Relaxed structures from a DFT study of a vacancy of S beside a vacancy of S in the same plane in free-standing monolayer SnS (puckered)

They can include metastable forms and reference structures, such as a clean host or a free molecule. Learned potentials proposed many of the starting structures, and made any amorphous part.

A slab (S48Sn50, charge +2), relaxed in r2SCAN+rVV10:
98
Lattice="19.7938 0 0 0 21.7673 0 0 0 19" pbc="T T F"
Sn 4.109 21.762 7.581
Sn 19.753 4.459 7.835
Sn 15.79 4.39 7.966
Sn 15.797 21.708 7.995
Sn 7.992 0.111 8.132
Sn 19.633 0.33 8.062
Sn 3.961 4.204 8.082
Sn 11.983 4.42 8.082
Sn 0.042 8.706 8.077
Sn 3.956 8.677 8.132
Sn 15.921 8.786 8.1
Sn 0.039 13.049 8.148
Sn 11.901 21.75 8.094
S 1.862 2.641 8.156
S 17.796 2.629 8.201
Sn 8.057 4.492 8.164
Sn 7.864 8.65 8.198
Sn 11.973 8.807 8.199
Sn 3.982 13.009 8.177
Sn 15.789 13.007 8.202
Sn 7.886 13.05 8.22
Sn 11.801 13.112 8.241
Sn 0.023 17.331 8.151
Sn 3.904 17.396 8.209
Sn 7.893 17.49 8.202
Sn 11.865 17.458 8.207
Sn 15.847 17.47 8.183
S 13.891 2.618 8.48
S 10 2.738 8.546
S 1.977 6.919 8.485
S 17.826 7.006 8.506
S 13.916 7.087 8.544
S 17.899 20.112 8.48
S 5.941 20.151 8.476
S 9.648 6.651 8.578
S 5.917 6.945 8.596
S 13.676 11.18 8.6
S 1.998 11.308 8.611
S 5.953 11.268 8.641
S 17.806 11.352 8.591
S 1.993 15.603 8.621
S 17.822 15.652 8.586
S 5.877 15.762 8.637
S 13.893 15.752 8.649
S 13.853 19.981 8.556
S 9.89 20.062 8.589
S 5.368 2.009 8.656
S 9.885 11.361 8.661
S 9.836 15.748 8.683
S 2.195 20.99 9.248
S 19.781 4.662 10.418
S 15.927 0.44 10.507
Sn 1.522 1.542 10.461
S 15.908 4.728 10.515
S 11.946 0.468 10.615
S 3.862 4.665 10.614
S 12.005 4.882 10.636
S 0.007 9.116 10.621
S 8.021 0.553 10.667
Sn 18.08 2.089 10.693
S 7.553 4.354 10.683
S 11.7 8.904 10.749
S 3.934 9.059 10.684
S 7.916 9.099 10.739
S 15.862 9.185 10.665
S 15.755 13.409 10.732
S 3.971 13.462 10.723
S 19.785 13.468 10.7
S 0.078 17.923 10.654
S 3.914 17.944 10.732
S 11.88 17.912 10.741
S 7.809 18.044 10.745
S 15.947 17.966 10.722
S 7.88 13.517 10.755
S 11.864 13.578 10.774
Sn 13.994 2.182 11.022
Sn 1.927 6.401 11.012
Sn 17.891 6.418 11.015
Sn 17.861 19.729 11.004
Sn 5.886 19.768 11.017
Sn 6.015 2.232 11.142
Sn 10.036 2.251 11.087
Sn 5.812 6.354 11.114
Sn 14.032 6.525 11.076
Sn 10.079 6.619 11.101
Sn 1.987 10.801 11.145
Sn 13.882 10.824 11.132
Sn 17.884 10.873 11.134
Sn 17.789 15.163 11.123
Sn 9.915 19.7 11.143
Sn 13.885 19.658 11.118
Sn 5.896 10.798 11.174
Sn 9.828 10.832 11.184
Sn 1.984 15.163 11.163
Sn 5.906 15.22 11.183
Sn 9.86 15.274 11.205
Sn 13.838 15.286 11.175
Sn 1.989 19.494 11.419

A slab (S48Sn50, charge +2), relaxed in r2SCAN+rVV10:
98
Lattice="19.7938 0 0 0 21.7673 0 0 0 19" pbc="T T F"
Sn 0.27 21.755 7.483
S 2.024 19.947 8.046
Sn 8.009 0.05 8.162
Sn 3.986 17.321 8.155
Sn 3.983 0.175 8.299
Sn 8.033 4.4 8.32
Sn 11.951 4.366 8.318
Sn 4.092 4.664 8.343
Sn 19.745 17.343 8.319
Sn 11.893 21.746 8.299
Sn 15.747 0.18 8.376
Sn 15.837 4.431 8.365
Sn 15.889 8.642 8.444
Sn 3.853 8.737 8.435
Sn 7.9 8.653 8.422
Sn 19.751 8.67 8.432
Sn 3.956 12.983 8.376
Sn 19.774 12.968 8.41
Sn 7.907 13.07 8.428
Sn 7.917 17.442 8.357
Sn 15.92 17.428 8.418
Sn 11.896 17.48 8.384
S 5.909 2.704 8.546
S 17.794 2.652 8.512
Sn 11.904 8.691 8.477
Sn 11.852 13.01 8.461
Sn 15.808 13.006 8.48
S 5.934 20.175 8.512
Sn 0.185 4.077 8.566
S 9.966 2.655 8.74
S 1.936 15.692 8.71
S 9.892 20.031 8.73
S 13.898 2.598 8.786
S 5.798 6.79 8.774
S 9.839 6.892 8.836
S 5.925 15.668 8.802
S 9.887 15.737 8.833
S 13.891 20.033 8.753
S 17.849 6.857 8.856
S 1.94 6.983 8.885
S 13.866 6.966 8.896
S 1.986 11.243 8.868
S 13.804 11.246 8.906
S 5.95 11.305 8.852
S 9.861 11.275 8.869
S 17.781 11.29 8.916
S 17.837 15.603 8.875
S 13.947 15.785 8.858
S 18.256 20.893 9.204
S 1.243 1.627 9.258
Sn 2.053 19.794 10.528
S 7.939 0.535 10.707
Sn 18.338 1.405 10.706
S 3.872 18.064 10.659
S 11.917 0.419 10.834
S 0.143 18.041 10.832
S 15.789 0.479 10.909
S 3.832 4.633 10.871
S 7.796 4.61 10.913
S 15.853 4.684 10.926
S 11.89 4.777 10.874
S 7.84 9.023 10.945
S 0.038 13.456 10.944
S 3.94 13.496 10.897
S 11.889 17.941 10.91
S 7.805 18.002 10.875
S 16.037 18.05 10.919
Sn 6.067 2.337 11.045
S 19.789 4.617 11.042
S 11.801 9.041 11.025
S 3.976 9.09 10.971
S 15.836 9.08 10.988
S 19.775 9.101 10.978
S 7.908 13.548 10.962
S 15.808 13.48 11.016
S 11.874 13.557 10.978
Sn 5.889 19.829 11.039
Sn 2.837 0.863 11.165
Sn 9.989 2.166 11.277
Sn 5.807 6.393 11.347
Sn 1.989 15.231 11.283
Sn 5.923 15.243 11.338
Sn 9.891 19.66 11.292
Sn 13.893 19.726 11.309
Sn 13.895 2.234 11.352
Sn 1.901 6.4 11.417
Sn 13.927 6.445 11.424
Sn 17.845 6.376 11.4
Sn 9.919 6.462 11.36
Sn 1.964 10.821 11.417
Sn 5.911 10.84 11.389
Sn 9.826 10.786 11.398
Sn 13.845 10.784 11.437
Sn 17.83 15.149 11.401
Sn 9.888 15.311 11.366
Sn 13.853 15.27 11.394
Sn 17.809 10.809 11.457
Sn 17.968 19.635 11.517

A slab (S48Sn50), relaxed in r2SCAN+rVV10:
98
Lattice="19.7938 0 0 0 21.7673 0 0 0 19" pbc="T T F"
Sn 0.359 21.722 7.641
Sn 7.942 0.052 7.928
Sn 8.025 4.377 7.933
Sn 7.964 8.653 7.936
Sn 11.994 8.671 7.946
Sn 11.859 12.944 7.929
Sn 3.944 13.019 7.949
Sn 7.895 13.059 7.939
Sn 3.943 17.437 7.945
Sn 11.881 0.013 8.033
Sn 11.974 4.302 8
Sn 4.134 4.615 8.027
Sn 15.951 8.591 8.042
Sn 3.854 8.681 8.028
Sn 15.833 13.014 7.955
Sn 19.789 13.033 8.002
Sn 15.866 17.346 8.049
Sn 7.884 17.465 8
Sn 11.861 17.487 7.991
Sn 19.787 8.624 8.086
Sn 19.676 17.356 8.088
Sn 15.996 4.321 8.186
S 1.931 19.803 8.194
Sn 3.91 0.054 8.311
Sn 15.796 0.122 8.259
S 5.959 2.741 8.32
S 5.801 6.807 8.35
S 9.934 6.966 8.348
S 9.835 11.224 8.313
S 5.895 20.105 8.254
S 9.947 2.616 8.416
S 13.797 11.213 8.359
S 1.982 11.284 8.435
S 5.936 11.311 8.352
S 17.827 11.315 8.444
S 17.69 15.455 8.395
S 1.923 15.726 8.371
S 5.92 15.69 8.399
S 9.869 15.739 8.367
S 13.867 15.722 8.388
S 9.889 20.045 8.386
S 17.948 2.527 8.539
S 13.954 2.558 8.524
S 17.891 6.829 8.547
S 13.945 6.907 8.458
S 13.868 20.048 8.469
Sn 0.45 3.774 8.624
S 1.952 6.939 8.568
S 18.25 20.768 9.222
S 1.288 1.424 9.598
S 7.874 0.459 10.442
S 7.854 9.037 10.446
S 11.816 13.461 10.443
S 7.966 4.84 10.457
S 11.901 4.802 10.506
S 11.862 9.095 10.466
S 15.858 9.142 10.548
S 3.991 9.151 10.537
S 15.71 13.364 10.475
S 0.033 13.496 10.535
S 3.965 13.494 10.463
S 7.926 13.5 10.464
S 3.925 17.944 10.49
S 7.829 17.948 10.528
S 11.842 17.883 10.516
S 11.848 0.434 10.563
S 3.902 4.667 10.554
S 0.003 9.155 10.602
S 19.586 17.472 10.609
S 15.88 17.896 10.571
S 15.878 4.718 10.703
S 15.692 0.426 10.774
Sn 18.289 1.231 10.757
Sn 2.027 19.742 10.767
Sn 5.833 19.75 10.773
Sn 5.868 2.305 10.87
Sn 5.921 6.449 10.924
Sn 9.938 6.568 10.9
Sn 9.881 10.788 10.852
Sn 5.944 10.878 10.888
Sn 13.876 10.884 10.905
Sn 13.826 15.139 10.905
Sn 1.994 15.247 10.921
Sn 5.946 15.223 10.91
Sn 9.886 15.257 10.881
Sn 9.849 19.637 10.931
Sn 9.833 2.154 10.95
S 0.056 4.698 10.956
Sn 13.908 6.49 11
Sn 1.991 10.883 10.974
Sn 17.814 10.889 10.984
Sn 17.814 15.196 10.955
Sn 13.829 19.624 10.998
Sn 13.801 2.216 11.082
Sn 17.866 6.445 11.098
Sn 1.999 6.46 11.117
Sn 3.344 0.672 11.184
Sn 17.937 19.263 11.359

A slab (S48Sn50), relaxed in r2SCAN+rVV10:
98
Lattice="19.7938 0 0 0 21.7673 0 0 0 19" pbc="T T F"
Sn 0.232 21.65 7.651
Sn 3.736 21.662 7.657
S 1.976 3.008 7.753
Sn 4.034 4.559 7.834
Sn 19.717 4.565 7.833
S 1.983 19.616 7.927
Sn 4.003 17.256 8.08
Sn 19.755 17.257 8.079
Sn 7.857 0.079 8.231
Sn 15.895 0.08 8.228
Sn 11.877 21.704 8.163
Sn 7.833 4.255 8.308
Sn 11.876 4.307 8.302
Sn 15.913 4.265 8.306
Sn 3.997 8.791 8.284
Sn 7.991 8.751 8.338
Sn 15.759 8.753 8.34
Sn 19.755 8.793 8.284
Sn 3.992 13.025 8.281
Sn 19.763 13.025 8.28
Sn 7.863 17.447 8.265
Sn 15.893 17.441 8.261
Sn 11.876 17.531 8.3
Sn 11.874 8.624 8.385
Sn 7.962 13.087 8.386
Sn 11.873 13.11 8.404
Sn 15.788 13.089 8.387
S 5.671 2.533 8.476
S 18.069 2.544 8.473
S 1.978 7.005 8.605
S 1.98 15.583 8.557
S 9.863 20.001 8.571
S 13.896 20.003 8.567
S 5.698 20.237 8.56
S 18.057 20.24 8.563
S 9.848 2.586 8.671
S 13.905 2.588 8.674
S 9.873 6.886 8.733
S 13.876 6.889 8.735
S 5.998 7.068 8.695
S 17.753 7.072 8.7
S 1.98 11.308 8.723
S 5.98 15.573 8.716
S 17.777 15.57 8.715
S 9.823 15.775 8.727
S 13.931 15.771 8.726
S 5.976 11.299 8.76
S 9.957 11.347 8.843
S 13.793 11.348 8.84
S 17.776 11.3 8.759
Sn 1.97 1.344 9.718
S 3.959 4.765 10.469
S 19.79 4.768 10.469
Sn 1.982 19.627 10.47
S 0.071 17.867 10.58
S 3.891 17.866 10.581
S 7.855 0.343 10.734
S 15.9 0.348 10.733
S 11.877 0.373 10.689
Sn 4.744 2.215 10.827
Sn 18.989 2.224 10.825
S 7.828 4.666 10.823
S 11.876 4.701 10.832
S 15.921 4.674 10.822
S 0.013 9.127 10.824
S 3.946 9.127 10.824
S 0.01 13.488 10.803
S 3.949 13.489 10.803
S 11.878 17.94 10.792
S 7.742 18.049 10.767
S 16.012 18.043 10.761
S 11.875 9.034 10.919
S 7.946 9.133 10.889
S 15.804 9.136 10.891
S 7.944 13.515 10.915
S 15.809 13.514 10.916
S 11.875 13.69 10.914
Sn 1.978 6.485 11.089
Sn 1.98 15.27 11.129
Sn 5.797 19.74 11.072
Sn 17.957 19.733 11.073
Sn 9.824 19.775 11.136
Sn 13.937 19.773 11.13
Sn 9.784 2.021 11.193
Sn 13.967 2.021 11.194
Sn 5.945 6.462 11.181
Sn 17.807 6.467 11.186
Sn 5.936 15.218 11.245
Sn 17.817 15.216 11.244
Sn 9.866 6.385 11.253
Sn 13.883 6.39 11.255
Sn 9.93 10.827 11.349
Sn 13.819 10.829 11.347
Sn 1.98 10.885 11.255
Sn 5.946 10.863 11.282
Sn 17.806 10.864 11.281
Sn 9.885 15.394 11.264
Sn 13.865 15.395 11.262

A slab (S48Sn50), relaxed in r2SCAN+rVV10:
98
Lattice="19.7938 0 0 0 21.7673 0 0 0 19" pbc="T T F"
Sn 3.907 4.398 7.748
Sn 15.775 21.659 7.726
Sn 0.001 4.363 7.828
Sn 7.976 4.418 7.811
Sn 15.827 4.387 7.838
Sn 7.969 21.723 7.791
Sn 4.146 0.267 7.86
Sn 11.905 4.323 7.85
Sn 11.878 21.752 7.855
S 5.939 2.677 8.025
Sn 3.959 8.725 7.953
Sn 7.921 8.717 7.966
Sn 11.879 8.73 7.964
Sn 15.835 8.707 7.969
Sn 19.784 8.707 7.961
Sn 3.96 13.043 8.026
Sn 19.79 13.048 8.021
Sn 7.91 13.072 8.015
Sn 11.87 13.127 8.046
Sn 15.839 13.087 8.017
Sn 0.089 17.422 8.01
Sn 11.863 17.417 7.98
Sn 7.876 17.476 8.017
Sn 15.85 17.458 7.989
Sn 19.55 0.203 8.076
S 1.989 2.574 8.085
S 17.808 2.66 8.12
Sn 3.881 17.429 8.055
S 17.792 19.923 8.131
S 9.894 2.603 8.223
S 13.882 2.579 8.222
S 1.986 6.988 8.338
S 5.937 6.965 8.322
S 9.914 6.973 8.344
S 17.809 6.96 8.35
S 9.899 20.003 8.321
S 13.829 19.973 8.303
S 5.9 20.072 8.265
S 13.837 6.985 8.354
S 1.978 11.318 8.438
S 5.956 11.315 8.445
S 17.796 11.325 8.443
S 9.887 11.367 8.435
S 13.852 11.387 8.433
S 13.853 15.699 8.447
S 5.859 15.761 8.441
S 17.902 15.765 8.413
S 1.993 15.597 8.461
S 9.835 15.736 8.467
S 2.028 20.754 9.026
S 15.909 0.378 10.228
S 7.847 0.455 10.286
Sn 2.434 1.337 10.294
S 3.941 4.666 10.308
S 11.884 0.46 10.36
S 0.019 4.685 10.37
S 7.905 4.71 10.355
S 11.886 4.712 10.388
S 15.829 4.718 10.38
Sn 18.239 1.701 10.509
Sn 5.652 2.039 10.486
S 3.969 9.108 10.494
S 7.931 9.092 10.504
S 15.813 9.114 10.504
S 19.786 9.102 10.502
S 11.871 9.151 10.502
S 7.885 13.547 10.541
S 15.865 13.575 10.539
S 0.072 17.937 10.522
S 11.863 17.925 10.501
S 15.886 17.938 10.517
S 7.838 17.994 10.549
S 3.971 13.468 10.565
S 19.778 13.479 10.556
S 11.859 13.555 10.578
S 3.92 17.91 10.575
Sn 17.847 19.815 10.662
Sn 9.854 2.186 10.761
Sn 13.974 2.153 10.75
Sn 1.965 6.386 10.841
Sn 5.894 6.399 10.827
Sn 5.914 19.757 10.792
Sn 9.89 6.432 10.853
Sn 13.882 6.442 10.866
Sn 17.85 6.38 10.865
Sn 13.856 10.857 10.95
Sn 9.903 19.701 10.877
Sn 13.877 19.654 10.866
Sn 1.979 10.81 10.958
Sn 5.947 10.817 10.963
Sn 17.808 10.824 10.959
Sn 9.884 10.85 10.952
Sn 1.976 15.173 10.986
Sn 5.909 15.244 10.977
Sn 9.877 15.271 10.986
Sn 13.865 15.3 10.97
Sn 17.84 15.279 10.954
Sn 1.985 19.477 11.274

A slab (S48Sn50), relaxed in r2SCAN+rVV10:
98
Lattice="19.7938 0 0 0 21.7673 0 0 0 19" pbc="T T F"
Sn 0.226 21.645 7.66
Sn 3.733 21.648 7.658
S 1.981 2.998 7.755
Sn 4.035 4.553 7.831
Sn 19.718 4.55 7.831
S 1.982 19.609 7.93
Sn 4.002 17.248 8.083
Sn 19.753 17.25 8.083
Sn 7.859 0.066 8.23
Sn 15.895 0.065 8.226
Sn 11.879 21.689 8.16
Sn 7.841 4.248 8.301
Sn 15.916 4.248 8.303
Sn 11.88 4.292 8.299
Sn 7.995 8.739 8.333
Sn 15.761 8.74 8.334
Sn 3.999 8.781 8.278
Sn 19.756 8.782 8.279
Sn 3.993 13.014 8.276
Sn 19.763 13.015 8.276
Sn 7.862 17.433 8.26
Sn 15.893 17.434 8.26
Sn 11.878 17.52 8.294
Sn 11.878 8.61 8.379
Sn 7.965 13.077 8.381
Sn 11.877 13.099 8.398
Sn 15.79 13.079 8.382
S 5.682 2.529 8.466
S 18.073 2.527 8.473
S 1.98 6.994 8.6
S 1.981 15.574 8.556
S 9.863 19.988 8.568
S 13.892 19.986 8.569
S 5.696 20.228 8.566
S 18.056 20.224 8.563
S 9.85 2.572 8.67
S 13.908 2.572 8.672
S 9.877 6.874 8.731
S 13.879 6.876 8.731
S 6 7.058 8.692
S 17.755 7.059 8.692
S 1.981 11.297 8.717
S 5.979 15.56 8.713
S 17.777 15.562 8.713
S 9.821 15.762 8.721
S 13.933 15.762 8.722
S 5.978 11.288 8.753
S 9.959 11.337 8.834
S 13.796 11.338 8.835
S 17.777 11.289 8.754
Sn 1.978 1.338 9.723
S -0.002 4.755 10.466
S 3.962 4.752 10.467
Sn 1.979 19.616 10.474
S 0.07 17.856 10.585
S 3.89 17.855 10.585
S 7.856 0.331 10.734
S 15.9 0.328 10.73
S 11.878 0.359 10.686
Sn 4.765 2.206 10.818
Sn 18.992 2.213 10.825
S 7.832 4.657 10.817
S 11.878 4.686 10.829
S 15.925 4.659 10.819
S 0.014 9.117 10.819
S 3.947 9.116 10.818
S 0.011 13.478 10.798
S 3.951 13.476 10.798
S 11.876 17.923 10.787
S 7.743 18.034 10.762
S 16.012 18.033 10.762
S 11.878 9.023 10.912
S 7.949 9.123 10.884
S 15.807 9.124 10.885
S 7.945 13.502 10.91
S 15.809 13.504 10.911
S 11.877 13.68 10.908
Sn 1.982 6.475 11.085
Sn 1.98 15.26 11.128
Sn 5.799 19.723 11.077
Sn 17.953 19.728 11.075
Sn 9.822 19.759 11.133
Sn 13.932 19.758 11.133
Sn 9.787 2.008 11.19
Sn 13.97 2.004 11.192
Sn 5.946 6.451 11.178
Sn 17.807 6.456 11.178
Sn 1.982 10.875 11.249
Sn 5.937 15.203 11.242
Sn 17.818 15.206 11.242
Sn 9.87 6.374 11.25
Sn 13.886 6.375 11.25
Sn 9.933 10.817 11.342
Sn 13.821 10.817 11.342
Sn 5.948 10.853 11.275
Sn 17.808 10.854 11.276
Sn 9.888 15.385 11.258
Sn 13.866 15.386 11.258

A slab (S48Sn50, charge +1, net moment 1 μB), relaxed in r2SCAN+rVV10:
98
Lattice="19.7938 0 0 0 21.7673 0 0 0 19" pbc="T T F"
Sn 0.311 21.76 7.573
Sn 7.944 0.033 8.017
Sn 3.953 17.353 8.006
Sn 11.869 0.01 8.15
Sn 11.951 4.319 8.14
Sn 8.039 4.413 8.095
Sn 7.96 8.683 8.142
Sn 3.947 13.003 8.12
Sn 7.909 13.07 8.141
Sn 7.901 17.447 8.144
S 1.995 19.9 8.135
Sn 4.127 4.68 8.154
Sn 15.911 8.604 8.219
Sn 19.762 8.648 8.231
Sn 3.858 8.728 8.193
Sn 11.961 8.685 8.182
Sn 11.867 12.992 8.163
Sn 15.822 13.008 8.182
Sn 19.77 12.989 8.163
Sn 19.693 17.329 8.169
Sn 15.879 17.404 8.192
Sn 11.871 17.496 8.156
Sn 3.93 0.063 8.295
Sn 15.764 0.168 8.313
Sn 15.914 4.375 8.262
S 5.952 2.769 8.381
S 5.902 20.089 8.362
S 9.938 2.621 8.546
S 17.872 2.589 8.514
S 5.813 6.832 8.522
S 1.916 15.686 8.502
S 9.871 20.042 8.535
S 13.925 2.562 8.636
Sn 0.308 3.951 8.558
S 9.916 6.962 8.569
S 1.975 11.265 8.612
S 5.949 11.315 8.559
S 9.861 11.259 8.556
S 13.821 11.256 8.612
S 17.754 15.543 8.583
S 5.923 15.665 8.552
S 9.887 15.736 8.566
S 13.898 15.765 8.583
S 13.868 20.059 8.592
S 17.865 6.839 8.679
S 13.9 6.919 8.656
S 1.951 6.979 8.699
S 17.793 11.293 8.651
S 18.273 20.847 9.231
S 1.289 1.574 9.407
S 7.853 0.49 10.542
S 3.889 17.954 10.534
S 3.95 13.488 10.637
S 11.858 0.43 10.684
Sn 18.305 1.333 10.734
S 3.897 4.689 10.684
S 7.907 4.773 10.65
S 11.88 4.768 10.667
S 7.86 9.049 10.66
S 3.986 9.142 10.716
S 11.855 9.1 10.716
S 15.84 9.103 10.743
S 0.017 13.477 10.695
S 7.921 13.527 10.671
S 11.854 13.516 10.681
S 15.775 13.457 10.713
S 19.757 17.729 10.692
S 7.818 17.946 10.673
S 11.855 17.921 10.684
S 15.941 17.973 10.706
Sn 2.006 19.703 10.655
S 15.739 0.455 10.839
S 15.861 4.696 10.803
S 19.784 9.129 10.762
Sn 5.883 2.277 10.879
Sn 5.849 19.745 10.883
S 0.034 4.678 10.976
Sn 9.867 2.159 11.081
Sn 5.893 6.46 11.099
Sn 9.912 6.51 11.109
Sn 9.867 10.806 11.091
Sn 13.862 10.839 11.149
Sn 5.935 10.878 11.098
Sn 1.98 15.228 11.066
Sn 5.931 15.231 11.079
Sn 13.839 15.223 11.113
Sn 17.809 15.176 11.126
Sn 9.887 15.287 11.091
Sn 9.854 19.643 11.085
Sn 13.849 19.686 11.131
Sn 3.109 0.832 11.17
Sn 13.831 2.225 11.203
Sn 17.85 6.418 11.229
Sn 1.959 6.453 11.242
Sn 13.899 6.453 11.19
Sn 17.803 10.841 11.191
Sn 1.975 10.863 11.157
Sn 17.949 19.413 11.427

A slab (S48Sn50, charge +1, net moment 1 μB), relaxed in r2SCAN+rVV10:
98
Lattice="19.7938 0 0 0 21.7673 0 0 0 19" pbc="T T F"
Sn 0.04 4.402 7.69
Sn 3.941 4.44 7.721
Sn 11.866 4.328 7.805
Sn 7.986 4.445 7.765
Sn 15.76 4.404 7.787
Sn 7.951 21.711 7.773
Sn 15.77 21.717 7.793
Sn 4.105 0.114 7.889
Sn 19.593 0.324 7.854
S 5.968 2.728 7.886
Sn 3.966 8.722 7.934
Sn 7.937 8.728 7.941
Sn 19.791 8.718 7.945
Sn 11.869 21.748 7.853
S 1.986 2.592 8.02
S 17.816 2.64 8.001
Sn 11.889 8.715 7.969
Sn 15.84 8.709 7.958
Sn 3.962 13.026 8.039
Sn 19.786 13.03 8.047
Sn 7.928 13.059 8.043
Sn 7.895 17.432 8.024
Sn 11.882 17.441 8.033
Sn 11.897 13.11 8.073
Sn 15.845 13.067 8.054
Sn 0.081 17.411 8.073
Sn 3.882 17.367 8.062
Sn 15.878 17.485 8.051
S 9.884 2.589 8.178
S 13.851 2.596 8.216
S 13.86 6.947 8.331
S 1.978 6.967 8.309
S 5.955 6.975 8.29
S 9.914 6.976 8.344
S 17.82 6.951 8.304
S 5.889 19.986 8.255
S 9.878 20.009 8.335
S 13.845 19.993 8.349
S 17.875 20.115 8.296
S 1.976 11.302 8.454
S 5.959 11.303 8.455
S 17.793 11.301 8.469
S 9.926 11.362 8.457
S 13.866 11.356 8.47
S 1.968 15.579 8.505
S 5.866 15.723 8.469
S 9.87 15.722 8.508
S 13.909 15.763 8.513
S 17.896 15.76 8.483
S 2.011 20.802 9.057
Sn 5.485 1.834 10.224
S 7.788 0.517 10.262
S 15.885 0.472 10.293
Sn 1.472 1.431 10.268
S 0.034 4.642 10.256
S 3.989 4.663 10.283
S 7.897 4.688 10.324
S 15.871 4.677 10.335
S 11.852 0.472 10.358
S 11.865 4.71 10.353
Sn 18.04 2.083 10.485
S 3.965 9.066 10.483
S 7.945 9.086 10.49
S 11.894 9.093 10.516
S 15.829 9.054 10.507
S 19.791 9.066 10.495
S 3.972 13.44 10.585
S 19.775 13.439 10.593
S 7.903 13.514 10.575
S 15.865 13.543 10.585
S 11.896 13.552 10.612
S 0.065 17.945 10.587
S 3.905 17.886 10.585
S 7.845 17.97 10.557
S 11.862 17.965 10.556
S 15.93 18.02 10.583
Sn 9.814 2.237 10.726
Sn 13.879 2.195 10.765
Sn 2.008 6.354 10.806
Sn 5.916 6.4 10.806
Sn 13.877 6.416 10.844
Sn 17.869 6.382 10.809
Sn 5.91 19.694 10.804
Sn 17.849 19.781 10.827
Sn 9.864 6.423 10.854
Sn 9.89 19.71 10.898
Sn 13.858 19.723 10.912
Sn 1.982 10.773 10.974
Sn 5.945 10.785 10.974
Sn 9.907 10.812 10.973
Sn 13.876 10.802 10.984
Sn 17.816 10.779 10.986
Sn 1.976 15.127 11.034
Sn 5.919 15.203 11.011
Sn 17.849 15.232 11.018
Sn 9.893 15.25 11.027
Sn 13.883 15.271 11.032
Sn 2.008 19.469 11.31

A slab (S48Sn50, charge +1, net moment 1 μB), relaxed in r2SCAN+rVV10:
98
Lattice="19.7938 0 0 0 21.7673 0 0 0 19" pbc="T T F"
Sn 0.055 21.666 7.722
S 1.944 2.863 7.85
Sn 19.746 4.526 7.756
Sn 3.997 4.47 7.896
Sn 3.817 21.75 7.863
Sn 15.848 0.022 8.035
Sn 15.858 4.32 8.024
Sn 7.894 0.076 8.138
Sn 7.898 4.311 8.105
Sn 11.909 4.365 8.102
Sn 3.968 8.747 8.138
Sn 19.761 8.774 8.101
Sn 3.988 17.324 8.124
Sn 19.766 17.266 8.064
S 1.958 19.781 8.074
Sn 11.877 21.732 8.112
S 17.928 2.559 8.161
Sn 7.931 8.726 8.229
Sn 15.797 8.77 8.167
Sn 3.986 13.029 8.214
Sn 19.77 13.03 8.186
Sn 15.836 17.405 8.211
Sn 11.856 8.625 8.273
Sn 7.943 13.062 8.324
Sn 11.842 13.076 8.327
Sn 15.754 13.051 8.284
Sn 7.875 17.458 8.288
Sn 11.856 17.491 8.282
S 5.819 2.516 8.359
S 1.953 7.006 8.446
S 9.921 2.641 8.531
S 13.89 2.603 8.481
S 17.765 7.054 8.514
S 17.928 20.11 8.453
S 9.823 6.834 8.608
S 13.891 6.929 8.583
S 5.967 7.011 8.571
S 1.987 11.31 8.62
S 17.758 11.333 8.643
S 2 15.612 8.557
S 17.755 15.571 8.63
S 9.856 20.049 8.619
S 13.89 20.027 8.565
S 5.781 20.239 8.622
S 5.976 11.297 8.683
S 13.744 11.278 8.729
S 5.964 15.63 8.711
S 13.859 15.752 8.724
S 9.925 11.313 8.756
S 9.841 15.779 8.754
Sn 1.81 1.289 9.874
S 19.778 4.705 10.354
S 16.023 0.51 10.535
S 3.888 4.738 10.464
S 11.941 0.454 10.626
Sn 18.344 2.104 10.603
S 15.967 4.636 10.573
S 19.776 9.123 10.65
S 0.028 17.829 10.578
S 3.883 17.91 10.646
Sn 1.922 19.634 10.626
S 7.925 0.573 10.657
S 7.716 4.554 10.679
S 11.937 4.764 10.658
S 3.937 9.081 10.689
S 15.81 9.123 10.729
S -0.001 13.468 10.721
S 15.952 17.982 10.728
S 11.815 8.931 10.829
S 7.924 9.091 10.784
S 3.95 13.461 10.751
S 15.776 13.458 10.822
S 7.796 18.027 10.808
S 11.891 17.977 10.803
Sn 6.001 2.409 10.894
S 7.927 13.483 10.866
S 11.856 13.592 10.856
Sn 14.026 2.166 11.022
Sn 1.936 6.43 10.954
Sn 17.887 6.429 11.006
Sn 17.913 19.674 10.989
Sn 9.992 2.2 11.076
Sn 5.81 6.445 11.07
Sn 13.995 6.407 11.094
Sn 9.967 6.473 11.115
Sn 1.961 10.828 11.147
Sn 1.971 15.215 11.117
Sn 5.822 19.697 11.128
Sn 13.91 19.716 11.116
Sn 5.913 10.806 11.203
Sn 13.819 10.768 11.235
Sn 17.811 10.842 11.168
Sn 5.918 15.186 11.232
Sn 17.796 15.181 11.164
Sn 9.889 19.723 11.164
Sn 9.889 10.781 11.266
Sn 9.868 15.284 11.278
Sn 13.852 15.278 11.252
